Relaxed structures from a DFT study of CH2F2 adsorbed on bare Ru(0001)

They can include metastable forms and reference structures, such as a clean host or a free molecule. Learned potentials proposed many of the starting structures, and made any amorphous part.

A slab (CF2H2Ru64), relaxed in r2SCAN+rVV10 with the first 32 atoms held:
69
Lattice="10.788 0 0 -5.394 9.3427 0 0 0 23" pbc="T T F"
Ru 0 1.557 5
Ru 2.697 1.557 5
Ru 5.394 1.557 5
Ru 8.091 1.557 5
Ru -1.349 3.893 5
Ru 1.349 3.893 5
Ru 4.045 3.893 5
Ru 6.743 3.893 5
Ru -2.697 6.229 5
Ru 0 6.229 5
Ru 2.697 6.229 5
Ru 5.394 6.229 5
Ru -4.045 8.564 5
Ru -1.349 8.564 5
Ru 1.349 8.564 5
Ru 4.045 8.564 5
Ru 1.349 0.779 7.126
Ru 4.045 0.779 7.126
Ru 6.743 0.779 7.126
Ru 9.44 0.779 7.126
Ru 0 3.114 7.126
Ru 2.697 3.114 7.126
Ru 5.394 3.114 7.126
Ru 8.091 3.114 7.126
Ru -1.349 5.45 7.126
Ru 1.349 5.45 7.126
Ru 4.045 5.45 7.126
Ru 6.743 5.45 7.126
Ru -2.697 7.786 7.126
Ru 0 7.786 7.126
Ru 2.697 7.786 7.126
Ru 5.394 7.786 7.126
Ru 2.705 1.552 9.244
Ru 5.405 1.551 9.247
Ru 8.101 1.552 9.248
Ru -1.339 3.887 9.248
Ru 4.054 3.887 9.245
Ru 6.755 3.886 9.25
Ru -2.686 6.222 9.247
Ru 0.009 6.223 9.245
Ru 2.706 6.224 9.249
Ru 5.403 6.224 9.245
Ru -4.037 8.56 9.244
Ru -1.338 8.559 9.246
Ru 1.358 8.559 9.245
Ru 0.01 1.552 9.25
Ru 1.357 3.887 9.253
Ru 4.055 8.56 9.253
Ru 1.37 0.767 11.289
Ru 4.047 0.777 11.297
Ru 6.741 0.776 11.295
Ru 9.439 0.765 11.31
Ru 0.012 3.122 11.309
Ru 2.709 3.109 11.295
Ru 5.399 3.11 11.296
Ru 8.081 3.12 11.292
Ru 4.05 5.448 11.296
Ru 6.749 5.448 11.296
Ru -1.347 5.452 11.295
Ru 1.356 5.455 11.296
Ru -2.695 7.785 11.297
Ru 0.007 7.782 11.298
Ru 2.696 7.777 11.296
Ru 5.404 7.778 11.295
F 9.581 0.977 14.025
F -0.103 2.889 14.027
H 0.796 1.095 14.07
C -0.08 1.601 14.487
H -0.12 1.623 15.576

A slab (CF2H2Ru64), relaxed in rev-vdW-DF2 with the first 32 atoms held:
69
Lattice="10.8452 0 0 -5.4226 9.3922 0 0 0 23.1219" pbc="T T F"
Ru 0 1.565 5.027
Ru 2.711 1.565 5.027
Ru 5.423 1.565 5.027
Ru 8.134 1.565 5.027
Ru -1.356 3.914 5.027
Ru 1.356 3.914 5.027
Ru 4.066 3.914 5.027
Ru 6.779 3.914 5.027
Ru -2.711 6.262 5.027
Ru 0 6.262 5.027
Ru 2.711 6.262 5.027
Ru 5.423 6.262 5.027
Ru -4.066 8.609 5.027
Ru -1.356 8.609 5.027
Ru 1.356 8.609 5.027
Ru 4.066 8.609 5.027
Ru 1.356 0.783 7.164
Ru 4.066 0.783 7.164
Ru 6.779 0.783 7.164
Ru 9.49 0.783 7.164
Ru 0 3.131 7.164
Ru 2.711 3.131 7.164
Ru 5.423 3.131 7.164
Ru 8.134 3.131 7.164
Ru -1.356 5.479 7.164
Ru 1.356 5.479 7.164
Ru 4.066 5.479 7.164
Ru 6.779 5.479 7.164
Ru -2.711 7.827 7.164
Ru 0 7.827 7.164
Ru 2.711 7.827 7.164
Ru 5.423 7.827 7.164
Ru 0.006 1.561 9.297
Ru 2.719 1.561 9.294
Ru 5.431 1.561 9.298
Ru 8.142 1.561 9.295
Ru -1.349 3.909 9.294
Ru 1.363 3.91 9.294
Ru 4.074 3.91 9.295
Ru 6.786 3.909 9.294
Ru -2.705 6.258 9.294
Ru 0.008 6.257 9.292
Ru 2.718 6.259 9.298
Ru 5.43 6.258 9.294
Ru -4.061 8.605 9.294
Ru -1.348 8.606 9.292
Ru 1.363 8.606 9.297
Ru 4.074 8.606 9.296
Ru 1.359 0.78 11.358
Ru 4.067 0.779 11.357
Ru 6.778 0.787 11.364
Ru 9.5 0.786 11.356
Ru 0.002 3.13 11.358
Ru 2.715 3.129 11.357
Ru 5.425 3.133 11.357
Ru 8.139 3.132 11.357
Ru -1.351 5.479 11.358
Ru 1.356 5.475 11.357
Ru 4.072 5.475 11.357
Ru 6.781 5.477 11.358
Ru -2.706 7.826 11.358
Ru -0.006 7.82 11.353
Ru 2.717 7.82 11.364
Ru 5.428 7.825 11.357
H 0.527 8.131 14.248
F 6.848 0.54 14.403
F 2.536 8.005 14.405
C 1.363 8.613 14.784
H 1.284 8.569 15.88

A slab (CF2H2Ru64), relaxed in vdW-DF2 with the first 32 atoms held:
69
Lattice="11.1785 0 0 -5.5893 9.6809 0 0 0 23.8326" pbc="T T F"
Ru 0 1.613 5.181
Ru 2.795 1.613 5.181
Ru 5.589 1.613 5.181
Ru 8.384 1.613 5.181
Ru -1.398 4.034 5.181
Ru 1.398 4.034 5.181
Ru 4.191 4.034 5.181
Ru 6.987 4.034 5.181
Ru -2.795 6.455 5.181
Ru 0 6.455 5.181
Ru 2.795 6.455 5.181
Ru 5.589 6.455 5.181
Ru -4.191 8.874 5.181
Ru -1.398 8.874 5.181
Ru 1.398 8.874 5.181
Ru 4.191 8.874 5.181
Ru 1.398 0.807 7.384
Ru 4.191 0.807 7.384
Ru 6.987 0.807 7.384
Ru 9.782 0.807 7.384
Ru 0 3.227 7.384
Ru 2.795 3.227 7.384
Ru 5.589 3.227 7.384
Ru 8.384 3.227 7.384
Ru -1.398 5.647 7.384
Ru 1.398 5.647 7.384
Ru 4.191 5.647 7.384
Ru 6.987 5.647 7.384
Ru -2.795 8.068 7.384
Ru 0 8.068 7.384
Ru 2.795 8.068 7.384
Ru 5.589 8.068 7.384
Ru 0.005 1.609 9.582
Ru 2.801 1.61 9.58
Ru 5.596 1.609 9.583
Ru 8.391 1.61 9.581
Ru -1.392 4.03 9.58
Ru 1.404 4.03 9.579
Ru 4.198 4.031 9.581
Ru 6.993 4.03 9.58
Ru -2.789 6.45 9.58
Ru 0.007 6.45 9.578
Ru 2.801 6.452 9.583
Ru 5.596 6.451 9.579
Ru -4.187 8.87 9.58
Ru -1.391 8.871 9.578
Ru 1.404 8.871 9.583
Ru 4.198 8.871 9.581
Ru 1.4 0.805 11.705
Ru 4.192 0.803 11.704
Ru 6.985 0.811 11.709
Ru 9.792 0.81 11.704
Ru 0.002 3.226 11.705
Ru 2.797 3.226 11.704
Ru 5.591 3.229 11.704
Ru 8.388 3.228 11.704
Ru -1.393 5.649 11.705
Ru 1.397 5.645 11.704
Ru 4.196 5.644 11.704
Ru 6.988 5.646 11.705
Ru -2.789 8.067 11.705
Ru -0.006 8.061 11.7
Ru 2.799 8.06 11.709
Ru 5.594 8.066 11.704
F 7.118 0.566 14.924
F 2.655 8.29 14.922
H 0.637 8.431 14.859
C 1.482 8.917 15.346
H 1.46 8.903 16.433
